Relaxed structures: R-3m RbNdSe2(10-14) on Fd-3m Si(110)

3 cells of RbNdSe2(10-14) on 6 of Si(110), with [20-2-1] along [1-1-1]; the film is strained by +2.1% and +0.3% in the plane and −0.2% along its normal. The learned potential PET-MAD placed the film on the substrate, for up to three pairs of terminations. DFT then relaxed up to 6 Å on each side of the interface, with the rest of the substrate held and the rest of the film rigid, and the same atoms of each slab alone.

The interface (12 H, 18 Nd, 18 Rb, 36 Se and 144 Si atoms), relaxed in r2SCAN+rVV10:
228
Lattice="7.6806 5.431 0 -7.6806 10.862 0 0 0 56" pbc="T T F"
H 0.008 2.223 7.263
H -1.909 4.58 7.263
H 1.932 4.58 7.263
H 5.772 4.58 7.263
H -3.832 7.654 7.263
H 0.008 7.654 7.263
H 3.848 7.654 7.263
H -5.749 10.012 7.263
H -1.909 10.011 7.263
H 1.932 10.011 7.263
H -3.832 13.085 7.263
H 0.008 13.085 7.263
Si 0.008 1.355 8.479
Si -1.913 5.451 8.478
Si 1.927 5.451 8.478
Si 5.768 5.451 8.478
Si -3.832 6.786 8.479
Si 0.008 6.786 8.479
Si 3.849 6.786 8.479
Si -5.753 10.882 8.478
Si -1.913 10.882 8.478
Si 1.928 10.882 8.478
Si -3.832 12.217 8.479
Si 0.008 12.217 8.479
Si 0.006 2.723 10.379
Si 3.846 2.723 10.379
Si -1.913 4.077 10.377
Si 1.927 4.077 10.377
Si 5.767 4.077 10.377
Si -3.834 8.154 10.379
Si 0.006 8.154 10.379
Si 3.846 8.154 10.379
Si -5.754 9.508 10.377
Si -1.914 9.508 10.377
Si 1.927 9.508 10.377
Si 0.006 13.585 10.379
Si 0.004 1.359 12.291
Si -1.918 5.435 12.293
Si 1.922 5.435 12.293
Si 5.763 5.435 12.293
Si -3.836 6.79 12.291
Si 0.004 6.79 12.291
Si 3.844 6.79 12.291
Si -5.758 10.866 12.293
Si -1.918 10.866 12.293
Si 1.922 10.866 12.293
Si -3.836 12.221 12.291
Si 0.004 12.221 12.291
Si 0 2.716 14.206
Si 3.84 2.716 14.206
Si -1.92 4.073 14.206
Si 1.92 4.073 14.206
Si 5.76 4.073 14.206
Si -3.84 8.147 14.206
Si 0 8.146 14.206
Si 3.84 8.146 14.206
Si -5.76 9.504 14.206
Si -1.92 9.504 14.206
Si 1.92 9.504 14.206
Si 0 13.578 14.206
Si 0 1.358 16.126
Si -1.92 5.431 16.126
Si 1.92 5.431 16.126
Si 5.76 5.431 16.126
Si -3.84 6.789 16.126
Si 0 6.789 16.126
Si 3.84 6.789 16.126
Si -5.76 10.862 16.126
Si -1.92 10.862 16.126
Si 1.92 10.862 16.126
Si -3.84 12.22 16.126
Si 0 12.22 16.126
Si 0 2.716 18.046
Si 3.84 2.715 18.046
Si -1.92 4.073 18.046
Si 1.92 4.073 18.046
Si 5.76 4.073 18.046
Si -3.84 8.147 18.046
Si 0 8.146 18.046
Si 3.84 8.146 18.046
Si -5.76 9.504 18.046
Si -1.92 9.504 18.046
Si 1.92 9.504 18.046
Si 0 13.578 18.046
Si 0 1.358 19.966
Si -1.92 5.431 19.966
Si 1.92 5.431 19.966
Si 5.76 5.431 19.966
Si -3.84 6.789 19.966
Si 0 6.789 19.966
Si 3.84 6.789 19.966
Si -5.76 10.862 19.966
Si -1.92 10.862 19.966
Si 1.92 10.862 19.966
Si -3.84 12.22 19.966
Si 0 12.22 19.966
Si 0 2.716 21.887
Si 3.84 2.715 21.887
Si -1.92 4.073 21.887
Si 1.92 4.073 21.887
Si 5.76 4.073 21.887
Si -3.84 8.147 21.887
Si 0 8.146 21.887
Si 3.84 8.146 21.887
Si -5.76 9.504 21.887
Si -1.92 9.504 21.887
Si 1.92 9.504 21.887
Si 0 13.578 21.887
Si 0 1.358 23.807
Si -1.92 5.431 23.807
Si 1.92 5.431 23.807
Si 5.76 5.431 23.807
Si -3.84 6.789 23.807
Si 0 6.789 23.807
Si 3.84 6.789 23.807
Si -5.76 10.862 23.807
Si -1.92 10.862 23.807
Si 1.92 10.862 23.807
Si -3.84 12.22 23.807
Si 0 12.22 23.807
Si -0.006 2.737 25.731
Si 3.811 2.721 25.725
Si -1.929 4.085 25.735
Si 0.028 8.122 25.733
Si -3.846 8.151 25.706
Si -5.777 9.489 25.715
Si -1.904 9.454 25.672
Si 1.939 9.498 25.744
Si -0.032 13.596 25.715
Si 1.91 4.108 25.762
Si 5.722 4.099 25.792
Si 3.851 8.127 25.777
Si -3.81 6.787 27.636
Si -1.93 10.791 27.557
Si -5.777 10.88 27.637
Si 1.928 10.9 27.648
Si -3.81 12.169 27.599
Si -0.01 12.18 27.572
Si -0.045 1.31 27.651
Si -1.886 5.443 27.65
Si 1.906 5.438 27.723
Si -0.001 6.832 27.699
Si 5.701 5.444 27.789
Si 3.796 6.835 27.788
Si 0.007 3.114 29.066
Si -5.915 9.107 29.128
Si -3.737 8.442 29.275
Si -3.799 13.422 29.543
Si 2.022 4.031 29.627
Si -0.11 8.209 29.586
Si 1.794 9.59 29.601
Si -1.866 14.727 29.574
Si -1.916 4.235 29.655
Si 3.807 8.317 29.662
Si -1.873 9.79 29.693
Si -0.087 13.239 29.669
Se 1.495 10.803 31.62
Se 3.684 7.412 31.843
Se -1.549 15.117 31.934
Nd -1.906 11.845 31.99
Rb -0.461 2.021 32.353
Nd 3.186 4.436 32.371
Rb -2.93 5.69 32.474
Nd 0.698 8.08 32.532
Rb -5.553 9.053 32.539
Se -4.758 12.361 32.72
Se 0.392 5.235 32.799
Se -2.112 8.908 32.799
Se -1.609 11.967 35.179
Se 3.455 4.659 35.34
Rb 4.389 8.033 35.545
Se 0.923 8.294 35.453
Rb 1.828 11.631 35.608
Nd -4.541 12.536 35.624
Rb -0.764 15.294 35.552
Nd 0.517 5.278 35.673
Nd -2.009 9.006 35.656
Se 0.163 2.31 35.825
Se -2.413 5.974 35.848
Se -4.963 9.565 35.846
Se 0.561 5.301 38.602
Se -1.999 8.922 38.602
Se -4.559 12.543 38.602
Nd 0.158 2.345 38.799
Rb 3.996 5.063 38.799
Nd -2.403 5.966 38.799
Rb 1.435 8.684 38.799
Nd -4.963 9.586 38.799
Rb -1.125 12.305 38.799
Se 4.875 8.445 38.997
Se 2.315 12.065 38.997
Se -0.245 15.686 38.997
Se 0.193 2.326 41.775
Se -2.367 5.947 41.775
Se -4.927 9.567 41.775
Rb 1.068 5.709 41.972
Nd 4.91 8.421 41.971
Rb -1.493 9.329 41.972
Nd 2.35 12.042 41.971
Rb -4.053 12.95 41.972
Nd -0.21 15.662 41.971
Se 4.508 5.469 42.169
Se 1.947 9.09 42.169
Se -0.613 12.711 42.169
Se 4.879 8.421 45.026
Se 2.319 12.042 45.026
Se -0.242 15.663 45.026
Rb 0.621 2.688 45.202
Nd 4.506 5.442 45.219
Rb -1.94 6.309 45.202
Nd 1.946 9.063 45.219
Rb -4.5 9.93 45.202
Nd -0.614 12.683 45.219
Se 1.518 6.044 45.303
Se -1.042 9.665 45.303
Se -3.602 13.286 45.303
Se 4.376 5.35 48.207
Nd 1.386 5.951 48.206
Se 1.816 8.971 48.207
Nd -1.174 9.572 48.206
Se -0.744 12.592 48.207
Nd -3.735 13.193 48.206
Rb 5.311 8.725 48.522
Rb 2.751 12.345 48.522
Rb 0.191 15.966 48.522
Se 1.123 3.045 48.587
Se -1.437 6.666 48.587
Se -3.998 10.286 48.587

The strained slab of R-3m RbNdSe2(10-14) alone (18 Nd, 18 Rb and 36 Se atoms), relaxed in r2SCAN+rVV10:
72
Lattice="7.6806 5.431 0 -7.6806 10.862 0 0 0 30.24" pbc="T T F"
Rb -0.405 1.932 7.006
Rb -2.965 5.552 7.005
Se 3.741 7.58 7.023
Rb -5.526 9.173 7.007
Se 1.181 11.2 7.023
Se -1.379 14.821 7.023
Nd 3.496 4.691 7.429
Se 0.535 5.311 7.386
Nd 0.935 8.311 7.429
Se -2.026 8.932 7.386
Nd -1.625 11.932 7.429
Se -4.586 12.553 7.386
Se 3.375 4.605 10.26
Nd 0.41 5.223 10.342
Se 0.815 8.226 10.26
Nd -2.15 8.844 10.342
Se -1.745 11.846 10.26
Nd -4.711 12.464 10.342
Rb 4.312 7.984 10.355
Rb 1.752 11.606 10.354
Rb -0.809 15.226 10.355
Se 0.069 2.268 10.529
Se -2.492 5.888 10.529
Se -5.052 9.509 10.529
Se 0.448 5.224 13.333
Se -2.112 8.845 13.333
Se -4.672 12.466 13.333
Nd 0.045 2.268 13.529
Rb 3.883 4.986 13.529
Nd -2.515 5.888 13.529
Rb 1.323 8.607 13.529
Nd -5.075 9.509 13.529
Rb -1.237 12.228 13.529
Se 4.763 8.367 13.727
Se 2.202 11.988 13.727
Se -0.358 15.609 13.727
Se 0.081 2.249 16.505
Se -2.48 5.87 16.505
Se -5.04 9.49 16.505
Rb 0.955 5.631 16.702
Nd 4.798 8.344 16.702
Rb -1.605 9.252 16.702
Nd 2.237 11.964 16.702
Rb -4.165 12.873 16.702
Nd -0.323 15.585 16.702
Se 4.395 5.392 16.9
Se 1.835 9.013 16.9
Se -0.726 12.633 16.9
Se 4.766 8.344 19.757
Se 2.206 11.965 19.757
Se -0.354 15.586 19.757
Rb 0.508 2.611 19.932
Nd 4.394 5.365 19.95
Rb -2.052 6.232 19.932
Nd 1.834 8.986 19.95
Rb -4.612 9.852 19.932
Nd -0.727 12.606 19.95
Se 1.406 5.967 20.033
Se -1.154 9.588 20.033
Se -3.715 13.209 20.033
Se 4.264 5.273 22.937
Nd 1.273 5.874 22.937
Se 1.703 8.894 22.937
Nd -1.287 9.495 22.937
Se -0.857 12.515 22.937
Nd -3.847 13.116 22.937
Se 1.01 2.968 23.317
Se -1.55 6.588 23.317
Rb 5.199 8.648 23.252
Se -4.11 10.209 23.317
Rb 2.639 12.268 23.252
Rb 0.078 15.889 23.252
